Relaxed structures from a DFT study of C substituting for Si at the (101) twin boundary in C54 TiSi2

They can include metastable forms and reference structures, such as a clean host or a free molecule. Learned potentials proposed many of the starting structures, and made any amorphous part.

A slab (CSi111Ti56), relaxed in r2SCAN with the first 20 atoms held:
168
Lattice="8.228 4.885 0 -8.228 4.885 0 0 0 39.89" pbc="T T F"
Ti 1.039 1.684 16.907
Ti -5.15 4.126 16.907
Ti 3.078 4.126 16.907
Ti 1.039 6.569 16.907
Si 2.454 2.659 18.899
Ti -3.07 2.854 18.903
Si -0.406 2.855 18.904
Si -6.565 5.101 18.899
Si 1.663 5.101 18.899
Si -3.705 5.297 18.904
Ti -1.041 5.296 18.903
Si 4.523 5.297 18.904
Ti 7.187 5.296 18.903
Si 2.454 7.544 18.899
Ti -3.07 7.739 18.903
Si -0.406 7.74 18.904
Ti 1.041 1.681 20.889
Ti -5.151 4.123 20.889
Ti 3.077 4.123 20.889
Ti 1.041 6.566 20.889
C 5.326 3.244 5.74
Si 1.35 2.699 5.951
Si -5.589 5.621 6.326
Si -3.579 3.245 6.426
Si 3.647 3.177 6.401
Ti 5.188 5.335 6.4
Ti -3.058 5.892 6.401
Si 1.451 8.438 6.449
Si -0.429 0.747 6.527
Ti -1.055 3.163 6.456
Ti -1.08 8.057 6.462
Si -0.458 5.61 6.569
Si 2.857 6.463 6.614
Si -1.718 1.924 8.542
Ti 1.051 1.875 8.472
Ti -5.145 4.296 8.484
Si 0.346 4.316 8.473
Si -2.358 4.387 8.484
Ti 3.057 4.418 8.523
Si -4.423 6.803 8.525
Ti 1.041 6.788 8.494
Si 5.877 4.375 8.586
Si -1.796 6.806 8.568
Si 0.319 9.231 8.592
Si 3.911 6.782 8.724
Ti -1.032 0.63 10.62
Ti -3.062 3.078 10.607
Si -0.283 3.074 10.61
Si 2.369 3.088 10.606
Ti 5.138 3.07 10.632
Si -6.467 5.532 10.613
Si -3.819 5.512 10.613
Ti -1.037 5.505 10.601
Si 1.74 5.54 10.62
Si -0.312 7.944 10.638
Si 2.356 7.975 10.627
Si 4.426 5.493 10.705
Si -2.353 1.811 12.705
Si 0.314 1.797 12.686
Si -4.42 4.235 12.695
Si -1.737 4.248 12.695
Ti 1.031 4.236 12.707
Si 3.79 4.23 12.727
Si 6.478 4.248 12.702
Ti -5.141 6.678 12.7
Si -2.367 6.682 12.696
Si 0.308 6.678 12.699
Ti 3.079 6.678 12.711
Ti 1.03 9.123 12.705
Si -0.301 0.524 14.764
Si 1.759 2.943 14.79
Si -3.809 2.967 14.766
Ti -1.027 2.966 14.769
Si 4.425 2.962 14.772
Si -5.869 5.386 14.787
Ti -3.079 5.405 14.769
Si -0.305 5.41 14.765
Si 2.352 5.388 14.796
Ti 5.147 5.407 14.772
Ti -1.029 7.849 14.77
Si 1.758 7.83 14.792
Si -1.757 1.692 16.834
Si -2.354 4.134 16.835
Si 5.875 4.134 16.835
Si -1.756 6.575 16.835
Si 0.291 4.123 16.862
Si -4.405 6.564 16.863
Si 3.825 6.566 16.862
Si 0.292 9.009 16.86
Si 0.292 4.122 20.943
Si -4.402 6.564 20.943
Si 3.826 6.564 20.943
Si 0.292 9.007 20.943
Si -1.756 1.69 20.973
Si -2.354 4.132 20.973
Si 5.874 4.132 20.973
Si -1.756 6.575 20.972
Si -0.304 0.525 23.038
Si 1.76 2.939 23.004
Si -3.807 2.968 23.038
Ti -1.031 2.966 23.039
Si 4.423 2.967 23.037
Si -5.87 5.382 23.005
Ti -3.079 5.408 23.039
Si -0.305 5.409 23.038
Si 2.358 5.381 23.004
Ti 5.147 5.408 23.037
Ti -1.029 7.849 23.037
Si 1.762 7.824 23.004
Si -2.363 1.806 25.116
Si 0.31 1.789 25.109
Si -4.418 4.231 25.109
Si -1.748 4.249 25.119
Ti 1.034 4.227 25.086
Si 3.807 4.23 25.107
Si 6.477 4.248 25.112
Ti -5.142 6.672 25.087
Si -2.363 6.69 25.117
Si 0.315 6.67 25.103
Ti 3.086 6.67 25.086
Ti 1.031 9.114 25.084
Ti -1.031 0.631 27.199
Ti -3.085 3.076 27.206
Si -0.303 3.072 27.185
Si 2.374 3.064 27.177
Ti 5.148 3.078 27.205
Si -6.471 5.503 27.166
Si -3.802 5.519 27.191
Ti -1.029 5.518 27.215
Si 1.743 5.498 27.173
Si 4.427 5.512 27.179
Si 2.365 7.943 27.166
Si -0.324 7.953 27.159
Ti -5.144 4.336 29.241
Ti 1.024 6.771 29.247
Si 3.799 6.765 29.233
Si 0.307 9.198 29.195
Si -1.752 1.934 29.288
Ti 1.043 1.892 29.251
Si 0.289 4.33 29.273
Ti 3.091 4.324 29.27
Si -2.356 4.376 29.302
Si 5.855 4.381 29.301
Si -4.39 6.781 29.275
Si -1.75 6.83 29.312
Si -0.186 0.719 31.179
Si -3.848 3.185 31.28
Si 1.793 3.161 31.349
Si -5.87 5.609 31.328
Si 2.327 5.593 31.324
Si 1.755 8.033 31.312
Ti -1.017 3.146 31.445
Si 4.47 3.172 31.427
Ti -3.104 5.613 31.402
Si -0.353 5.646 31.359
Ti 5.129 5.646 31.42
Ti -1.037 8.116 31.454
Si -4.512 4.456 33.346
Si 6.926 5.376 33.274
Ti 3.122 2.006 33.354
Si -2.694 2.529 33.397
Ti -7.149 4.438 33.358
Ti 1.031 4.458 33.39
Si 3.602 4.485 33.364
Si -1.552 4.832 33.386
Si 0.398 6.904 33.39
Ti 3.017 6.901 33.371
Si 0.568 2.046 33.492

A slab (CSi111Ti56), relaxed in r2SCAN with the first 20 atoms held:
168
Lattice="8.228 4.885 0 -8.228 4.885 0 0 0 39.89" pbc="T T F"
Ti 1.039 1.684 16.907
Ti -5.15 4.126 16.907
Ti 3.078 4.126 16.907
Ti 1.039 6.569 16.907
Si 2.454 2.659 18.899
Ti -3.07 2.854 18.903
Si -0.406 2.855 18.904
Si -6.565 5.101 18.899
Si 1.663 5.101 18.899
Si -3.705 5.297 18.904
Ti -1.041 5.296 18.903
Si 4.523 5.297 18.904
Ti 7.187 5.296 18.903
Si 2.454 7.544 18.899
Ti -3.07 7.739 18.903
Si -0.406 7.74 18.904
Ti 1.041 1.681 20.889
Ti -5.151 4.123 20.889
Ti 3.077 4.123 20.889
Ti 1.041 6.566 20.889
Si 4.533 3.428 6.268
Si 1.594 3.568 6.429
Si 1.54 8.067 6.389
Si -0.397 0.729 6.502
Ti -1.024 3.157 6.477
Si -3.765 3.274 6.47
Ti 5.236 5.746 6.476
Si 2.648 5.823 6.465
Ti -1.138 8.067 6.482
Si -0.632 5.636 6.606
Ti -3.301 5.773 6.598
C 3.097 2.489 7.06
Ti 1.102 1.922 8.433
Si -1.727 1.906 8.546
Ti -5.152 4.315 8.479
Si -2.363 4.343 8.512
Si 0.292 4.324 8.539
Ti 3.093 4.333 8.515
Si 5.873 4.37 8.528
Ti 1.017 6.752 8.503
Si 3.853 6.8 8.532
Si 0.366 9.226 8.451
Si -1.846 6.816 8.562
Si -4.415 6.731 8.739
Ti -1.022 0.628 10.612
Ti -3.067 3.064 10.627
Si -0.292 3.068 10.621
Si 2.356 3.09 10.629
Ti 5.134 3.071 10.619
Si -6.476 5.541 10.596
Ti -1.032 5.515 10.612
Si 1.756 5.534 10.617
Si 4.417 5.517 10.633
Si -0.287 7.964 10.6
Si 2.374 7.979 10.6
Si -3.788 5.476 10.734
Si -2.365 1.803 12.702
Si 0.313 1.795 12.693
Si -4.439 4.227 12.736
Si -1.741 4.246 12.698
Ti 1.03 4.238 12.703
Si 3.802 4.236 12.702
Si 6.49 4.25 12.695
Ti -5.149 6.678 12.706
Si -2.357 6.692 12.705
Si 0.302 6.684 12.688
Ti 3.085 6.679 12.701
Ti 1.03 9.123 12.697
Si -0.302 0.524 14.765
Si 1.759 2.947 14.793
Si -3.803 2.962 14.78
Ti -1.027 2.965 14.77
Si 4.421 2.965 14.767
Si -5.876 5.389 14.795
Ti -3.079 5.405 14.773
Si -0.299 5.412 14.766
Si 2.357 5.389 14.791
Ti 5.15 5.405 14.769
Si 1.758 7.831 14.79
Ti -1.029 7.851 14.769
Si -1.756 1.691 16.835
Si -2.352 4.134 16.837
Si 5.873 4.134 16.835
Si -1.757 6.577 16.835
Si 0.292 4.124 16.863
Si -4.403 6.565 16.862
Si 3.823 6.564 16.866
Si 0.291 9.008 16.863
Si 0.292 4.122 20.943
Si -4.402 6.564 20.943
Si 3.827 6.564 20.944
Si 0.291 9.007 20.943
Si -1.756 1.69 20.973
Si -2.354 4.132 20.973
Si 5.874 4.132 20.973
Si -1.756 6.575 20.972
Si -0.305 0.525 23.038
Si 1.761 2.94 23.003
Si -3.806 2.969 23.038
Ti -1.03 2.966 23.039
Si 4.423 2.968 23.037
Si -5.871 5.382 23.004
Ti -3.08 5.409 23.039
Si -0.305 5.41 23.036
Si 2.357 5.382 23.004
Ti 5.147 5.408 23.038
Ti -1.029 7.85 23.038
Si 1.762 7.825 23.003
Si -2.361 1.805 25.114
Si 0.313 1.788 25.108
Si -4.418 4.233 25.109
Si -1.747 4.25 25.119
Ti 1.033 4.227 25.084
Si 3.806 4.231 25.108
Si 6.476 4.25 25.112
Ti -5.141 6.672 25.085
Si -2.363 6.692 25.119
Si 0.314 6.67 25.103
Ti 3.088 6.672 25.085
Ti 1.032 9.114 25.084
Ti -1.032 0.63 27.203
Ti -3.086 3.076 27.2
Si -0.308 3.072 27.18
Si 2.375 3.061 27.173
Ti 5.149 3.078 27.21
Si -6.472 5.504 27.167
Si -3.804 5.52 27.191
Ti -1.026 5.521 27.211
Si 1.75 5.496 27.169
Si 4.429 5.513 27.182
Si 2.365 7.941 27.168
Si -0.32 7.953 27.162
Ti -5.146 4.34 29.243
Ti 1.033 6.771 29.24
Si 3.805 6.773 29.235
Si 0.302 9.198 29.203
Si -1.758 1.93 29.283
Ti 1.039 1.893 29.25
Si 0.297 4.33 29.257
Ti 3.082 4.334 29.257
Si -2.355 4.367 29.28
Si 5.853 4.381 29.309
Si -4.392 6.788 29.272
Si -1.736 6.831 29.321
Si -0.197 0.725 31.191
Si -3.881 3.178 31.29
Si 1.772 3.166 31.341
Si -5.863 5.62 31.321
Si -0.301 5.638 31.335
Si 2.321 5.609 31.314
Si 1.739 8.051 31.314
Ti -1.039 3.154 31.425
Si 4.46 3.175 31.403
Ti -3.079 5.588 31.386
Ti 5.128 5.657 31.423
Ti -1.048 8.108 31.5
Si 3.643 4.478 33.319
Si 6.903 5.426 33.298
Ti 3.058 2.012 33.4
Si -2.737 2.57 33.438
Ti -7.159 4.477 33.358
Si -4.592 4.478 33.369
Ti 1.066 4.489 33.386
Si -1.493 4.694 33.445
Si 0.342 6.926 33.394
Ti 2.979 6.911 33.378
Si 0.53 2.09 33.507
Si -2.578 6.869 33.531
